Relaxed crystal structures

Hg3BeS4 (P42/mcm), relaxed in r2SCAN+rVV10:
{"group": "P4_2/mcm", "cell": {"a": 5.59, "c": 13.99}, "sites": [["Hg", "2b", 0, 0, 0.25], ["Hg", "4i", 0.2904, 0.2904, 0], ["Be", "2d", 0.5, 0.5, 0.25], ["S", "8o", 0.2822, 0.2822, 0.1647]]}

Hg3BeS4 (P2/c), relaxed in r2SCAN+rVV10:
{"group": "P2/c", "cell": {"a": 4.722, "b": 6.191, "c": 11.86, "beta": 87.43}, "sites": [["Be", "2e", 0, 0.1708, 0.25], ["Hg", "2f", 0.5, 0.6824, 0.25], ["Hg", "2d", 0.5, 0, 0], ["Hg", "2c", 0, 0.5, 0], ["S", "4g", 0.1599, -0.0731, 0.3608], ["S", "4g", 0.7241, 0.3612, 0.3564]]}

Hg3BeS4 (R-3), relaxed in r2SCAN+rVV10:
{"group": "R-3", "cell": {"a": 9.606, "c": 12.171}, "sites": [["Be", "6c", 0, 0, 0.6702], ["S", "6c", 0, 0, 0.8412], ["S", "18f", -0.2298, -0.0287, 0.6263], ["Hg", "18f", 0.393, 0.3164, 0.453]]}

Hg3BeS4 (P63mc), relaxed in r2SCAN+rVV10:
{"group": "P6_3mc", "cell": {"a": 7.878, "c": 6.587}, "sites": [["Hg", "6c", 0.1727, 0.8273, 0], ["Be", "2b", "1/3", "2/3", 0.4855], ["S", "2b", "1/3", "2/3", 0.8042], ["S", "6c", 0.1855, 0.8145, 0.3827]]}

Hg3BeS4 (P31), relaxed in r2SCAN+rVV10:
{"group": "P3_1", "cell": {"a": 7.92, "c": 9.707}, "sites": [["Be", "3a", 0.4854, 0.6592, 0.34], ["Hg", "3a", 0.4807, 0.139, 0.3711], ["Hg", "3a", 0.9999, 0.1803, 0.3035], ["Hg", "3a", 1.01, 0.6629, 0.3373], ["S", "3a", 0.184, -0.0236, 0.7131], ["S", "3a", 0.6328, -0.0228, 0.7438], ["S", "3a", 0.2061, 0.5515, 0.7859], ["S", "3a", 0.6729, 0.5084, 0.7743]]}

Hg3BeS4 (P1), relaxed in r2SCAN+rVV10:
{"group": "P1", "cell": {"a": 7.005, "b": 7.021, "c": 31.895, "alpha": 89.75, "beta": 90.21, "gamma": 120.03}, "sites": [["Hg", "1a", 0.907, 0.093, 0.003], ["Hg", "1a", 0.2443, 0.768, 1.0042], ["Hg", "1a", 0.6192, 0.4242, 0.0019], ["S", "1a", 0.6611, 0.7446, 0.0467], ["S", "1a", 0.0182, 0.4285, 0.0447], ["S", "1a", 0.3426, 0.1136, 0.0478], ["Hg", "1a", 0.8811, 0.7361, 0.1043], ["Hg", "1a", 0.2245, 0.4025, 0.1043], ["Hg", "1a", 0.552, 0.0748, 0.104], ["S", "1a", 0.1689, 0.7561, 0.1479], ["S", "1a", 0.5033, 0.4224, 0.1509], ["S", "1a", 0.8379, 0.0928, 0.1477], ["Hg", "1a", 0.1935, -0.0067, 0.2054], ["Hg", "1a", 0.5262, 0.662, 0.2071], ["Hg", "1a", 0.8625, 0.328, 0.2058], ["S", "1a", 0.1645, 0.2498, 0.2505], ["S", "1a", 0.4996, 0.9221, 0.2508], ["S", "1a", 0.8352, 0.5854, 0.2509], ["Hg", "1a", 0.9271, 0.0344, 0.3077], ["Hg", "1a", 0.2602, 0.7031, 0.3078], ["Hg", "1a", 0.5951, 0.3681, 0.3078], ["S", "1a", 0.6681, 0.7473, 0.3524], ["S", "1a", 0.0026, 0.414, 0.3524], ["S", "1a", 0.3356, 0.0816, 0.3525], ["Hg", "1a", 0.8856, 0.7236, 0.4092], ["Hg", "1a", 0.2193, 0.3903, 0.4095], ["Hg", "1a", 0.5524, 0.057, 0.4095], ["S", "1a", 0.1721, 0.75, 0.4541], ["S", "1a", 0.5065, 0.4162, 0.4541], ["S", "1a", 0.8401, 0.0839, 0.4542], ["Hg", "1a", 0.1954, -0.0124, 0.5112], ["Hg", "1a", 0.5296, 0.6543, 0.511], ["Hg", "1a", 0.8625, 0.3213, 0.5112], ["S", "1a", 0.1716, 0.2475, 0.5559], ["S", "1a", 0.5017, 0.9126, 0.5553], ["S", "1a", 0.8356, 0.5782, 0.5563], ["Hg", "1a", 0.9297, 0.0343, 0.6127], ["Hg", "1a", 0.2641, 0.7006, 0.6132], ["Hg", "1a", 0.5967, 0.36, 0.6133], ["S", "1a", 0.6628, 0.7423, 0.6557], ["S", "1a", 0.0067, 0.4102, 0.6579], ["S", "1a", 0.3419, 0.0705, 0.6581], ["Hg", "1a", 0.893, 0.7476, 0.711], ["Hg", "1a", 0.208, 0.3844, 0.7175], ["Hg", "1a", 0.5585, 0.0918, 0.7207], ["S", "1a", 0.1421, 0.7551, 0.7614], ["S", "1a", 0.5069, 0.4025, 0.7581], ["S", "1a", 0.8547, 0.0896, 0.7601], ["Be", "1a", 0.4645, 0.2956, 0.819], ["Be", "1a", 0.9388, 0.2173, 0.8194], ["Be", "1a", 0.4719, 0.761, 0.8345], ["Be", "1a", 1.0195, 0.7702, 0.8189], ["S", "1a", 0.1448, 0.0959, 0.8435], ["S", "1a", 0.6204, 0.0976, 0.8452], ["S", "1a", 0.1355, 0.5685, 0.8467], ["S", "1a", 0.6635, 0.618, 0.8453], ["Be", "1a", 0.1522, 0.1062, 0.9088], ["Be", "1a", 0.6395, 0.0986, 0.9103], ["Be", "1a", 0.1488, 0.5813, 0.9114], ["Be", "1a", 0.6439, 0.5968, 0.91], ["S", "1a", 0.3064, -0.0846, 0.9314], ["S", "1a", 0.8205, -0.0572, 0.9307], ["S", "1a", 0.3199, 0.4262, 0.9349], ["S", "1a", 0.8029, 0.4274, 0.9336]]}

Hg3BeS4 (Pmn21), relaxed in r2SCAN:
{"group": "Pmn2_1", "cell": {"a": 7.918, "b": 6.889, "c": 6.573}, "sites": [["Be", "2a", 0, 0.8261, 0], ["Hg", "2a", 0, 0.1499, 0.5035], ["Hg", "4b", 0.2474, 0.3266, 0.0099], ["S", "2a", 0, 0.8207, 0.3224], ["S", "2a", 0, 0.1151, 0.8914], ["S", "4b", 0.2788, 0.3181, 0.3957]]}
